Relaxed surfaces of KSr3N6 (P4/nmm)

Miller indices refer to the conventional cell with roughly a = 3.8 Å, c = 26.3 Å. A slab's termination, or an adsorbate's site, needn't be the most stable one. Unless it was free, the lattice is the bulk crystal's, which may come from another functional.

A (001) slab (4 K, 24 N and 12 Sr atoms, net moment 0.1 μB), relaxed in r2SCAN+rVV10:
40
Lattice="3.8024 0 0 0 3.8024 0 0 0 64.2612" pbc="T T F"
K 0.951 0.951 7.796
N 0.951 0.951 10.423
Sr 2.852 2.852 11.191
N 0.951 0.951 11.696
N 2.852 2.852 13.616
Sr 0.951 0.951 14.225
N 2.852 2.852 14.872
N 0.951 0.951 16.742
Sr 2.852 2.852 17.386
N 0.951 0.951 18
N 2.852 2.852 19.902
Sr 0.951 0.951 20.515
N 2.852 2.852 21.16
N 0.951 0.951 23.028
Sr 2.852 2.852 23.677
N 0.951 0.951 24.284
N 2.852 2.852 26.207
Sr 0.951 0.951 26.708
N 2.852 2.852 27.481
K 2.852 2.852 30.118
K 0.951 0.951 34.144
N 0.951 0.951 36.78
Sr 2.852 2.852 37.553
N 0.951 0.951 38.054
N 2.852 2.852 39.977
Sr 0.951 0.951 40.584
N 2.852 2.852 41.233
N 0.951 0.951 43.101
Sr 2.852 2.852 43.746
N 0.951 0.951 44.359
N 2.852 2.852 46.261
Sr 0.951 0.951 46.875
N 2.852 2.852 47.519
N 0.951 0.951 49.389
Sr 2.852 2.852 50.036
N 0.951 0.951 50.645
N 2.852 2.852 52.565
Sr 0.951 0.951 53.07
N 2.852 2.852 53.838
K 2.852 2.852 56.465

A (111) slab (16 K, 96 N and 48 Sr atoms), relaxed in r2SCAN+rVV10 with the first 68 atoms held:
160
Lattice="5.3774 0 0 0 52.976 0 0 0 25.8532" pbc="T T F"
N 2.689 5.206 10.853
N 0 31.694 10.853
N 0 7.118 11.048
N 2.689 33.606 11.048
Sr 2.689 7.724 11.109
Sr 0 34.212 11.109
N 0 8.367 11.175
N 2.689 34.855 11.175
N 2.689 10.227 11.365
Sr 0 10.869 11.43
N 0 36.715 11.365
Sr 2.689 37.357 11.43
N 2.689 11.479 11.493
N 0 37.967 11.493
N 0 13.371 11.686
Sr 2.689 13.981 11.748
N 2.689 39.859 11.686
Sr 0 40.469 11.748
N 0 14.623 11.813
N 2.689 41.112 11.813
N 2.689 16.483 12.003
N 0 42.971 12.003
Sr 0 17.127 12.069
N 2.689 17.733 12.131
Sr 2.689 43.615 12.069
N 0 44.221 12.131
N 0 19.644 12.326
N 2.689 46.132 12.326
Sr 2.689 20.144 12.377
Sr 0 46.632 12.377
N 0 20.913 12.455
N 2.689 47.401 12.455
K 0 23.543 12.724
K 2.689 50.031 12.724
K 0 1.035 13.13
K 2.689 27.523 13.13
N 0 3.665 13.398
N 2.689 30.153 13.398
Sr 2.689 4.434 13.476
N 0 4.933 13.527
Sr 0 30.922 13.476
N 2.689 31.421 13.527
N 2.689 6.845 13.722
N 0 33.333 13.722
Sr 0 7.451 13.784
N 2.689 8.095 13.85
Sr 2.689 33.939 13.784
N 0 34.583 13.85
N 0 9.954 14.04
N 2.689 36.442 14.04
Sr 2.689 10.596 14.105
Sr 0 37.084 14.105
N 0 11.206 14.167
N 2.689 37.694 14.167
N 2.689 13.098 14.361
Sr 0 13.708 14.423
N 0 39.586 14.361
Sr 2.689 40.196 14.423
N 2.689 14.351 14.488
N 0 40.839 14.488
N 0 16.21 14.678
Sr 2.689 16.854 14.744
N 2.689 42.698 14.678
Sr 0 43.342 14.744
N 0 17.46 14.806
N 2.689 43.948 14.806
N 2.689 19.371 15.001
N 0 45.859 15.001
K 0 1.991 6.765
K 2.689 28.479 6.765
N 0 4.322 8.071
N 2.689 30.81 8.071
Sr 2.689 5.031 8.231
N 0 5.56 8.235
Sr 0 31.519 8.231
N 2.689 32.048 8.235
N 2.689 7.438 8.386
N 0 33.925 8.386
Sr 0 8.05 8.53
N 2.689 8.68 8.489
Sr 2.689 34.538 8.53
N 0 35.168 8.489
N 0 10.546 8.686
N 2.689 37.034 8.686
Sr 2.689 11.161 8.84
N 0 11.788 8.81
Sr 0 37.649 8.84
N 2.689 38.276 8.81
N 2.689 13.655 9.003
N 0 40.143 9.003
N 2.689 14.897 9.127
N 0 41.385 9.127
Sr 0 14.26 9.156
Sr 2.689 40.748 9.156
N 0 16.769 9.316
K 2.689 23.801 9.298
N 2.689 43.257 9.316
K 0 50.289 9.297
Sr 2.689 17.374 9.476
N 0 18.006 9.468
Sr 0 43.862 9.476
N 2.689 44.494 9.468
N 2.689 19.884 9.669
N 0 46.372 9.669
Sr 0 20.392 9.821
N 2.689 21.133 9.784
Sr 2.689 46.88 9.821
N 0 47.621 9.784
K 2.689 1.334 10.029
K 0 27.822 10.029
N 2.689 3.937 10.653
N 0 30.425 10.653
Sr 0 4.698 10.843
Sr 2.689 31.186 10.843
Sr 0 19.88 15.01
Sr 2.689 46.368 15.01
N 2.689 20.641 15.2
N 0 47.129 15.2
K 2.689 23.243 15.824
K 0 49.731 15.824
Sr 0 4.186 16.032
Sr 2.689 30.674 16.032
N 2.689 3.445 16.069
N 0 29.933 16.069
N 2.689 4.694 16.184
N 0 31.182 16.184
N 0 6.572 16.385
Sr 2.689 7.204 16.377
N 2.689 33.06 16.385
Sr 0 33.692 16.377
N 0 7.809 16.538
N 2.689 34.297 16.538
K 2.689 0.776 16.556
K 0 27.264 16.556
N 2.689 9.681 16.726
Sr 0 10.318 16.697
N 0 36.169 16.726
Sr 2.689 36.806 16.697
N 2.689 10.923 16.85
N 0 37.411 16.85
N 0 12.79 17.043
Sr 2.689 13.416 17.013
N 2.689 39.278 17.043
Sr 0 39.905 17.013
N 0 14.031 17.167
N 2.689 40.519 17.167
Sr 0 16.527 17.323
Sr 2.689 43.015 17.323
N 2.689 15.898 17.365
N 0 42.386 17.365
N 2.689 17.14 17.468
N 0 43.628 17.468
N 0 19.018 17.618
Sr 2.689 19.546 17.622
N 2.689 45.506 17.618
Sr 0 46.034 17.622
N 0 20.255 17.782
N 2.689 46.743 17.782
K 0 22.586 19.088
K 2.689 49.074 19.088

A (113) slab (16 K, 96 N and 48 Sr atoms), relaxed in r2SCAN+rVV10 with the first 92 atoms held:
160
Lattice="5.3774 0 0 0 55.1162 0 0 0 29.8147" pbc="T T F"
N 0 5.53 12.06
N 2.689 33.088 12.06
Sr 2.689 6.112 12.239
N 0 15.318 12.245
Sr 0 33.67 12.239
N 2.689 42.876 12.245
N 0 6.731 12.428
Sr 2.689 15.937 12.434
N 2.689 34.289 12.428
Sr 0 43.495 12.434
N 0 16.52 12.612
N 2.689 44.078 12.612
K 2.689 26.717 12.922
K 0 54.275 12.922
N 2.689 8.518 12.975
N 0 36.076 12.975
Sr 0 9.135 13.164
N 2.689 18.357 13.175
Sr 2.689 36.694 13.164
N 0 45.915 13.175
N 2.689 9.722 13.344
Sr 0 18.837 13.322
N 0 37.28 13.344
Sr 2.689 46.395 13.322
N 2.689 19.576 13.548
N 0 47.134 13.548
N 0 1.686 13.696
N 2.689 29.244 13.696
Sr 2.689 2.425 13.922
N 0 11.54 13.9
Sr 0 29.983 13.922
N 2.689 39.098 13.9
N 0 2.905 14.069
Sr 2.689 12.127 14.08
N 2.689 30.464 14.069
Sr 0 39.685 14.08
N 0 12.744 14.269
K 2.689 22.104 14.322
N 2.689 40.302 14.269
K 0 49.662 14.322
N 2.689 4.743 14.631
N 0 32.301 14.631
Sr 0 5.325 14.81
N 2.689 14.531 14.816
Sr 2.689 32.883 14.81
N 0 42.089 14.816
N 2.689 5.944 14.999
Sr 0 15.15 15.005
N 0 33.502 14.999
Sr 2.689 42.708 15.005
N 2.689 15.733 15.183
N 0 43.291 15.183
N 0 7.731 15.546
K 0 25.93 15.493
N 2.689 35.289 15.546
K 2.689 53.488 15.493
Sr 2.689 8.349 15.735
N 0 17.57 15.746
Sr 0 35.907 15.735
N 2.689 45.128 15.746
N 0 8.935 15.915
Sr 2.689 18.05 15.893
N 2.689 36.493 15.915
Sr 0 45.608 15.893
N 0 18.789 16.119
N 2.689 46.347 16.119
N 2.689 0.899 16.267
N 0 28.457 16.267
Sr 0 1.638 16.493
N 2.689 10.753 16.471
Sr 2.689 29.197 16.493
N 0 38.311 16.471
N 2.689 2.118 16.64
N 0 29.677 16.64
Sr 0 11.34 16.651
Sr 2.689 38.898 16.651
N 2.689 11.957 16.84
N 0 39.515 16.84
K 0 21.317 16.893
K 2.689 48.875 16.893
N 0 3.956 17.202
N 2.689 31.514 17.202
Sr 2.689 4.538 17.381
N 0 13.744 17.387
Sr 0 32.096 17.381
N 2.689 41.302 17.387
N 0 5.157 17.57
Sr 2.689 14.363 17.576
N 2.689 32.715 17.57
Sr 0 41.921 17.576
N 0 14.946 17.754
N 2.689 42.504 17.754
K 0 1.357 6.887
K 2.689 28.915 6.887
N 0 3.37 8.624
N 2.689 30.928 8.624
Sr 2.689 4.05 8.887
Sr 0 31.608 8.888
N 0 4.566 9
N 2.689 32.124 9
N 2.689 6.376 9.512
N 0 33.934 9.512
Sr 0 6.938 9.77
Sr 2.689 34.496 9.771
N 2.689 7.573 9.86
N 0 35.131 9.86
K 2.689 0.091 9.955
K 0 27.649 9.955
N 0 9.358 10.412
N 2.689 36.916 10.412
Sr 2.689 9.935 10.683
Sr 0 37.493 10.683
N 0 10.552 10.775
N 2.689 38.11 10.775
N 2.689 2.507 11.073
N 0 30.065 11.073
N 2.689 12.353 11.326
N 0 39.911 11.326
Sr 0 3.198 11.38
Sr 2.689 30.756 11.38
N 2.689 3.707 11.519
N 0 31.265 11.519
Sr 0 12.905 11.594
Sr 2.689 40.463 11.594
N 2.689 13.554 11.666
N 0 41.112 11.666
N 2.689 6.921 18.149
N 0 34.479 18.149
Sr 0 7.57 18.221
Sr 2.689 35.128 18.221
N 2.689 16.768 18.296
N 0 44.326 18.296
Sr 0 17.277 18.434
Sr 2.689 44.835 18.435
N 2.689 8.122 18.489
N 0 35.68 18.489
N 2.689 17.968 18.741
N 0 45.526 18.741
N 0 9.924 19.04
N 2.689 37.482 19.04
Sr 2.689 10.541 19.132
Sr 0 38.099 19.132
N 0 11.117 19.403
N 2.689 38.675 19.403
K 2.689 20.384 19.86
K 0 47.943 19.86
N 2.689 12.903 19.954
Sr 0 13.537 20.044
N 0 40.461 19.954
Sr 2.689 41.095 20.044
N 2.689 14.1 20.303
N 0 41.658 20.303
N 0 15.91 20.815
N 2.689 43.468 20.815
Sr 2.689 16.425 20.927
Sr 0 43.983 20.927
N 0 17.105 21.191
N 2.689 44.663 21.191
K 0 19.119 22.927
K 2.689 46.677 22.927

A (112) slab (16 K, 96 N and 48 Sr atoms), relaxed in r2SCAN+rVV10 with the first 68 atoms held:
160
Lattice="5.3774 0 0 0 53.7886 0 0 0 27.9321" pbc="T T F"
Sr 2.689 6.935 11.704
N 2.689 20.463 11.72
Sr 2.689 33.829 11.704
N 2.689 47.357 11.72
N 0 7.569 11.833
N 0 34.463 11.833
N 2.689 9.4 12.207
K 2.689 23.052 12.249
N 2.689 36.295 12.207
K 2.689 49.947 12.249
Sr 0 10.033 12.336
Sr 0 36.927 12.336
N 2.689 10.634 12.459
N 2.689 37.528 12.459
N 0 12.497 12.839
N 0 39.391 12.839
K 0 0.079 13.049
Sr 2.689 13.098 12.962
K 0 26.973 13.049
Sr 2.689 39.992 12.962
N 0 13.731 13.091
N 0 40.625 13.091
N 2.689 15.562 13.464
N 2.689 42.456 13.464
N 0 2.669 13.577
Sr 0 16.196 13.594
N 0 29.563 13.577
Sr 0 43.09 13.594
Sr 2.689 3.426 13.732
N 2.689 16.793 13.716
Sr 2.689 30.32 13.732
N 2.689 43.687 13.716
N 0 3.918 13.832
N 0 30.812 13.832
N 0 18.675 14.1
N 0 45.57 14.1
N 2.689 5.801 14.217
Sr 2.689 19.167 14.2
N 2.689 32.695 14.217
Sr 2.689 46.062 14.2
Sr 0 6.398 14.338
Sr 0 33.292 14.338
N 0 19.925 14.355
N 0 46.819 14.355
N 2.689 7.031 14.468
N 2.689 33.926 14.468
N 0 8.863 14.841
N 0 35.757 14.841
K 0 22.515 14.883
K 0 49.409 14.883
Sr 2.689 9.495 14.971
Sr 2.689 36.39 14.971
N 0 10.096 15.093
N 0 36.991 15.093
N 2.689 11.96 15.473
N 2.689 38.854 15.473
Sr 0 12.56 15.596
Sr 0 39.455 15.596
N 2.689 13.193 15.725
K 2.689 26.435 15.683
N 2.689 40.087 15.725
K 2.689 53.33 15.683
N 0 15.024 16.099
N 0 41.919 16.099
N 2.689 2.131 16.212
Sr 2.689 15.658 16.228
N 2.689 29.025 16.212
Sr 2.689 42.553 16.228
K 0 1.72 6.802
K 0 28.615 6.802
N 0 3.866 8.375
N 0 30.76 8.375
Sr 2.689 4.569 8.575
N 0 5.092 8.634
Sr 2.689 31.464 8.575
N 0 31.986 8.634
N 2.689 6.947 8.97
N 2.689 33.841 8.97
Sr 0 7.53 9.173
N 2.689 8.173 9.198
Sr 0 34.424 9.173
N 2.689 35.067 9.198
N 0 10.006 9.579
N 0 36.9 9.579
Sr 2.689 10.603 9.791
N 0 11.229 9.823
Sr 2.689 37.498 9.791
N 0 38.124 9.823
K 2.689 0.722 9.996
K 2.689 27.617 9.996
N 2.689 13.074 10.205
N 2.689 39.969 10.205
Sr 0 13.653 10.414
N 2.689 14.299 10.449
Sr 0 40.547 10.414
N 2.689 41.193 10.449
N 0 16.134 10.824
N 0 43.029 10.824
N 2.689 3.228 10.9
N 2.689 30.122 10.9
Sr 2.689 16.732 11.04
Sr 2.689 43.626 11.04
Sr 0 3.95 11.132
N 0 17.351 11.095
Sr 0 30.845 11.132
N 0 44.246 11.095
N 2.689 4.468 11.223
N 2.689 31.362 11.224
N 2.689 19.231 11.473
N 2.689 46.125 11.473
N 0 6.332 11.582
N 0 33.227 11.582
Sr 0 19.691 11.677
Sr 0 46.585 11.677
Sr 0 2.902 16.256
Sr 0 29.797 16.256
N 0 16.261 16.35
N 0 43.155 16.35
N 2.689 3.363 16.459
N 2.689 30.257 16.459
N 2.689 18.126 16.709
N 2.689 45.02 16.709
N 0 5.242 16.837
Sr 0 18.643 16.8
N 0 32.136 16.837
Sr 0 45.537 16.8
Sr 2.689 5.862 16.892
Sr 2.689 32.756 16.892
N 2.689 19.365 17.032
N 2.689 46.26 17.032
N 0 6.459 17.108
N 0 33.354 17.108
N 2.689 8.295 17.483
Sr 0 8.94 17.518
N 2.689 35.189 17.483
Sr 0 35.835 17.518
N 2.689 9.519 17.727
N 2.689 36.413 17.727
K 2.689 21.871 17.936
K 2.689 48.766 17.936
N 0 11.364 18.109
Sr 2.689 11.99 18.141
N 0 38.259 18.109
Sr 2.689 38.884 18.141
N 0 12.588 18.353
N 0 39.482 18.353
N 2.689 14.421 18.734
N 2.689 41.315 18.734
Sr 0 15.064 18.759
Sr 0 41.958 18.759
N 2.689 15.646 18.962
N 2.689 42.541 18.962
N 0 17.501 19.298
N 0 44.396 19.298
Sr 2.689 18.024 19.357
Sr 2.689 44.919 19.357
N 0 18.728 19.557
N 0 45.622 19.557
K 0 20.873 21.13
K 0 47.767 21.13

A (223) slab (16 K, 96 N and 48 Sr atoms, net moment 1.1 μB), relaxed in r2SCAN+rVV10 with the first 72 atoms held:
160
Lattice="5.3774 0 0 2.6887 53.3161 0 0 0 28.2435" pbc="T T F"
N 5.377 37.091 11.794
N 5.377 19.994 11.897
Sr 2.689 37.729 11.892
Sr 2.689 20.49 11.973
N 5.377 38.335 11.985
N 5.377 21.254 12.09
N 5.377 3.98 12.167
Sr 2.689 4.745 12.284
N 2.689 40.215 12.272
N 5.377 5.241 12.359
Sr 5.377 40.821 12.365
K 5.377 23.867 12.49
N 2.689 41.459 12.463
N 2.689 7.14 12.65
Sr 5.377 7.742 12.742
N 5.377 43.307 12.746
N 2.689 8.382 12.84
Sr 2.689 43.947 12.843
N 5.377 44.549 12.936
N 5.377 10.23 13.123
K 2.689 27.822 13.096
Sr 2.689 10.868 13.221
N 2.689 46.448 13.226
N 5.377 11.474 13.313
Sr 5.377 46.944 13.302
N 2.689 47.709 13.419
N 2.689 30.435 13.495
N 2.689 13.354 13.601
Sr 5.377 31.199 13.612
Sr 5.377 13.96 13.694
N 2.689 31.695 13.688
N 2.689 14.598 13.792
K 2.689 50.322 13.819
N 5.377 33.595 13.979
N 5.377 16.446 14.074
Sr 2.689 34.197 14.071
Sr 2.689 17.085 14.172
N 5.377 34.837 14.169
N 5.377 17.687 14.264
K 2.689 0.961 14.424
N 2.689 36.684 14.452
Sr 5.377 37.322 14.55
N 2.689 19.587 14.555
Sr 5.377 20.083 14.631
N 2.689 37.929 14.642
N 2.689 20.847 14.748
N 2.689 3.574 14.824
Sr 5.377 4.338 14.941
N 5.377 39.808 14.93
N 2.689 4.834 15.017
Sr 2.689 40.415 15.023
K 2.689 23.46 15.148
N 5.377 41.053 15.121
N 5.377 6.733 15.308
Sr 2.689 7.336 15.4
N 2.689 42.9 15.403
N 5.377 7.975 15.498
Sr 5.377 43.54 15.501
N 2.689 44.142 15.593
N 2.689 9.823 15.781
K 5.377 27.415 15.753
Sr 5.377 10.461 15.878
N 5.377 46.041 15.884
N 2.689 11.067 15.971
Sr 2.689 46.538 15.96
N 5.377 47.302 16.077
N 5.377 30.028 16.153
N 5.377 12.947 16.259
Sr 2.689 30.792 16.27
N 5.377 31.289 16.346
Sr 2.689 13.553 16.352
N 5.377 14.191 16.449
K 2.689 29.146 6.772
K 2.689 2.231 8.147
N 2.689 31.367 8.237
Sr 5.377 32.082 8.406
N 2.689 32.604 8.438
N 5.377 34.472 8.69
Sr 2.689 35.065 8.856
N 5.377 35.707 8.855
N 2.689 37.558 9.135
Sr 5.377 38.163 9.32
N 2.689 38.792 9.321
N 2.689 4.511 9.538
N 5.377 40.645 9.61
Sr 5.377 5.205 9.737
N 2.689 5.744 9.747
Sr 2.689 41.24 9.791
N 5.377 41.879 9.795
N 5.377 7.603 10.012
K 5.377 28.32 10.011
N 2.689 43.737 10.079
Sr 2.689 8.211 10.18
N 5.377 8.839 10.174
Sr 5.377 44.334 10.266
N 2.689 44.966 10.292
K 5.377 50.764 10.421
N 2.689 10.695 10.466
N 5.377 46.832 10.584
Sr 5.377 11.301 10.65
N 2.689 11.929 10.652
N 5.377 30.869 10.796
Sr 2.689 47.33 10.761
N 5.377 48.073 10.764
N 5.377 13.79 10.94
Sr 2.689 31.602 10.988
Sr 2.689 14.381 11.124
N 5.377 15.025 11.124
N 5.377 32.122 11.059
N 2.689 34.003 11.323
K 5.377 1.413 11.379
N 2.689 16.879 11.407
Sr 5.377 34.614 11.434
N 2.689 35.253 11.503
Sr 5.377 17.485 11.594
N 2.689 18.113 11.587
Sr 5.377 33.797 16.65
N 2.689 16.03 16.74
N 2.689 33.169 16.656
Sr 5.377 16.669 16.809
N 2.689 34.403 16.836
N 2.689 17.279 16.92
K 5.377 49.869 16.865
N 5.377 36.257 17.12
Sr 2.689 36.902 17.12
N 5.377 19.16 17.184
Sr 2.689 19.68 17.256
N 5.377 37.492 17.303
N 5.377 20.413 17.448
N 5.377 3.209 17.48
Sr 2.689 3.952 17.483
N 2.689 39.353 17.592
Sr 5.377 39.981 17.593
N 5.377 4.45 17.66
K 5.377 0.518 17.822
N 2.689 40.587 17.778
N 2.689 6.316 17.952
Sr 5.377 6.948 17.977
N 5.377 42.443 18.069
Sr 2.689 43.071 18.064
N 2.689 7.545 18.165
K 5.377 22.962 18.232
N 5.377 43.68 18.232
N 5.377 9.403 18.449
Sr 2.689 10.042 18.452
N 2.689 45.538 18.497
Sr 5.377 46.077 18.507
N 5.377 10.637 18.633
N 2.689 46.772 18.706
N 2.689 12.491 18.922
Sr 5.377 13.119 18.923
N 2.689 13.724 19.108
N 5.377 15.575 19.388
Sr 2.689 16.217 19.388
N 5.377 16.81 19.553
N 2.689 18.678 19.806
Sr 5.377 19.2 19.838
N 2.689 19.915 20.007
K 2.689 49.051 20.096
K 2.689 22.137 21.472

A (112) slab (16 K, 96 N and 48 Sr atoms, net moment 1.5 μB), relaxed in r2SCAN+rVV10 with the first 94 atoms held:
160
Lattice="5.3774 0 0 0 53.7886 0 0 0 30.5665" pbc="T T F"
N 2.689 10.476 12.207
N 2.689 37.37 12.207
K 2.689 51.022 12.249
Sr 0 11.108 12.336
Sr 0 38.002 12.336
N 2.689 11.709 12.459
N 2.689 38.603 12.459
N 0 13.572 12.839
N 0 40.467 12.839
K 0 1.154 13.049
Sr 2.689 14.173 12.962
K 0 28.048 13.049
Sr 2.689 41.068 12.962
N 0 14.806 13.091
N 0 41.7 13.091
N 2.689 16.637 13.464
N 2.689 43.532 13.464
N 0 3.744 13.577
Sr 0 17.271 13.594
N 0 30.638 13.577
Sr 0 44.165 13.594
Sr 2.689 4.501 13.732
N 2.689 17.868 13.716
Sr 2.689 31.396 13.732
N 2.689 44.762 13.716
N 0 4.993 13.832
N 0 31.887 13.832
N 0 19.751 14.1
N 0 46.645 14.1
N 2.689 6.876 14.217
Sr 2.689 20.243 14.2
N 2.689 33.77 14.217
Sr 2.689 47.137 14.2
Sr 0 7.473 14.338
Sr 0 34.367 14.338
N 0 21 14.355
N 0 47.894 14.355
N 2.689 8.107 14.468
N 2.689 35.001 14.468
N 0 9.938 14.841
N 0 36.832 14.841
K 0 23.59 14.883
K 0 50.484 14.883
Sr 2.689 10.571 14.971
Sr 2.689 37.465 14.971
N 0 11.171 15.093
N 0 38.066 15.093
N 2.689 13.035 15.473
N 2.689 39.929 15.473
Sr 0 13.636 15.596
Sr 0 40.53 15.596
K 2.689 0.616 15.683
N 2.689 14.268 15.725
K 2.689 27.511 15.683
N 2.689 41.162 15.725
N 0 16.1 16.099
N 0 42.994 16.099
N 2.689 3.206 16.212
Sr 2.689 16.734 16.228
N 2.689 30.1 16.212
Sr 2.689 43.628 16.228
N 0 17.33 16.35
N 0 44.225 16.35
Sr 0 3.964 16.366
Sr 0 30.858 16.366
N 2.689 4.456 16.467
N 2.689 31.35 16.467
N 2.689 19.213 16.734
N 2.689 46.107 16.734
Sr 0 19.705 16.835
Sr 0 46.599 16.835
N 0 6.338 16.851
N 0 33.233 16.851
Sr 2.689 6.935 16.973
N 2.689 20.463 16.989
Sr 2.689 33.829 16.973
N 2.689 47.357 16.989
N 0 7.569 17.102
N 0 34.463 17.102
N 2.689 9.4 17.476
K 2.689 23.052 17.518
N 2.689 36.295 17.476
K 2.689 49.947 17.518
Sr 0 10.033 17.605
Sr 0 36.927 17.605
N 2.689 10.634 17.728
N 2.689 37.528 17.728
N 0 12.497 18.108
N 0 39.391 18.108
Sr 2.689 13.098 18.23
Sr 2.689 39.992 18.23
K 0 0.079 18.318
N 0 13.731 18.36
N 0 40.625 18.36
K 0 29.662 6.838
N 0 31.836 8.365
Sr 2.689 32.54 8.569
N 0 33.061 8.626
N 2.689 34.912 8.975
Sr 0 35.496 9.169
N 2.689 36.137 9.202
N 0 37.971 9.574
K 2.689 1.994 9.767
Sr 2.689 38.566 9.789
N 0 39.194 9.82
K 2.689 28.697 10.007
N 2.689 41.03 10.202
Sr 0 41.614 10.411
N 2.689 42.255 10.445
N 0 44.091 10.823
N 2.689 31.212 10.888
N 2.689 4.36 10.98
Sr 2.689 44.683 11.036
Sr 0 31.926 11.129
N 0 45.308 11.094
Sr 0 5.042 11.213
N 2.689 5.584 11.238
N 2.689 32.447 11.223
N 2.689 47.163 11.478
N 0 7.429 11.59
N 0 34.309 11.58
Sr 2.689 34.914 11.725
Sr 0 47.642 11.681
Sr 2.689 8.024 11.793
N 0 8.66 11.794
N 0 35.548 11.821
N 2.689 48.385 11.766
N 2.689 15.552 18.745
N 0 2.716 18.8
Sr 0 16.187 18.841
N 2.689 42.441 18.773
Sr 0 43.076 18.773
Sr 2.689 3.459 18.885
N 2.689 16.792 18.987
N 2.689 43.671 18.976
N 0 3.937 19.088
N 0 18.654 19.344
N 0 45.517 19.329
Sr 2.689 19.175 19.438
Sr 2.689 46.059 19.354
N 2.689 5.792 19.473
Sr 0 6.417 19.531
N 0 46.741 19.587
N 2.689 7.01 19.744
N 0 19.889 19.678
N 0 8.846 20.121
Sr 2.689 9.487 20.155
N 0 10.07 20.365
K 0 22.404 20.56
N 2.689 11.907 20.747
Sr 0 12.535 20.778
K 0 49.107 20.799
N 2.689 13.13 20.993
N 0 14.963 21.365
Sr 2.689 15.604 21.397
N 0 16.188 21.591
N 2.689 18.039 21.941
Sr 0 18.56 21.998
N 2.689 19.265 22.202
K 2.689 21.439 23.729

A (101) slab (12 K, 72 N and 36 Sr atoms), relaxed in r2SCAN+rVV10:
120
Lattice="3.8024 0 0 0 53.2483 0 0 0 27.1848" pbc="T T F"
Sr 0.951 5.926 7.882
Sr 0.951 32.55 7.882
N 0.951 8.378 8.069
N 0.951 35.002 8.069
N 0.951 9.567 8.252
N 0.951 36.192 8.252
K 2.852 2.358 8.544
K 2.852 28.982 8.544
Sr 0.951 11.968 8.9
Sr 0.951 38.592 8.9
N 0.951 14.476 9.002
N 0.951 41.1 9.002
N 0.951 15.664 9.192
N 0.951 42.288 9.192
N 2.852 4.866 9.303
N 2.852 31.49 9.304
N 2.852 6.149 9.605
N 2.852 32.773 9.605
Sr 0.951 18.082 9.886
Sr 0.951 44.706 9.886
Sr 2.852 8.599 10.026
Sr 2.852 35.223 10.026
N 0.951 20.552 10.109
K 0.951 24.402 10.11
N 0.951 47.177 10.109
K 0.951 51.027 10.11
N 0.951 21.738 10.298
N 0.951 48.362 10.298
N 2.852 11.054 10.414
N 2.852 37.678 10.414
N 2.852 12.329 10.609
N 2.852 38.953 10.609
Sr 2.852 14.775 11.004
Sr 2.852 41.399 11.004
Sr 0.951 5.266 11.333
Sr 0.951 31.89 11.333
N 2.852 17.231 11.383
N 2.852 43.855 11.383
N 2.852 18.5 11.618
N 2.852 45.124 11.618
N 0.951 7.658 11.843
N 0.951 34.282 11.843
N 0.951 8.896 12.038
N 0.951 35.52 12.038
Sr 2.852 20.83 12.09
Sr 2.852 47.454 12.09
Sr 0.951 11.377 12.415
Sr 0.951 38.001 12.415
K 2.852 1.534 12.699
K 2.852 28.158 12.699
N 0.951 13.87 12.824
N 0.951 40.494 12.824
N 0.951 15.111 13.018
N 0.951 41.735 13.019
N 2.852 4.168 13.086
N 2.852 30.793 13.086
N 2.852 5.423 13.303
N 2.852 32.047 13.304
Sr 0.951 17.595 13.416
Sr 0.951 44.219 13.416
Sr 2.852 7.943 13.769
Sr 2.852 34.567 13.769
N 0.951 20.115 13.881
N 0.951 46.739 13.881
N 0.951 21.37 14.099
N 0.951 47.994 14.099
N 2.852 10.428 14.166
N 2.852 37.052 14.166
N 2.852 11.669 14.361
N 2.852 38.293 14.361
K 0.951 24.004 14.485
K 0.951 50.628 14.485
Sr 2.852 14.161 14.77
Sr 2.852 40.785 14.77
Sr 0.951 4.708 15.095
N 2.852 16.642 15.147
Sr 0.951 31.332 15.095
N 2.852 43.266 15.147
N 2.852 17.88 15.342
N 2.852 44.504 15.342
N 0.951 7.038 15.566
N 0.951 33.662 15.566
N 0.951 8.307 15.802
N 0.951 34.931 15.802
Sr 2.852 20.272 15.852
Sr 2.852 46.896 15.851
Sr 0.951 10.763 16.181
Sr 0.951 37.387 16.181
N 0.951 13.209 16.576
N 0.951 39.833 16.576
N 0.951 14.484 16.77
N 0.951 41.108 16.771
N 2.852 3.8 16.887
N 2.852 30.424 16.887
K 2.852 1.136 17.074
N 2.852 4.986 17.076
K 2.852 27.76 17.074
N 2.852 31.61 17.076
Sr 0.951 16.939 17.159
Sr 0.951 43.564 17.159
Sr 2.852 7.456 17.299
Sr 2.852 34.08 17.299
N 0.951 19.389 17.579
N 0.951 46.013 17.579
N 0.951 20.672 17.881
N 0.951 47.296 17.881
N 2.852 9.874 17.993
N 2.852 36.498 17.993
N 2.852 11.062 18.182
N 2.852 37.686 18.182
Sr 2.852 13.57 18.285
Sr 2.852 40.194 18.285
K 0.951 23.18 18.64
K 0.951 49.804 18.641
N 2.852 15.971 18.932
N 2.852 42.595 18.932
N 2.852 17.16 19.115
N 2.852 43.784 19.115
Sr 2.852 19.612 19.303
Sr 2.852 46.236 19.303
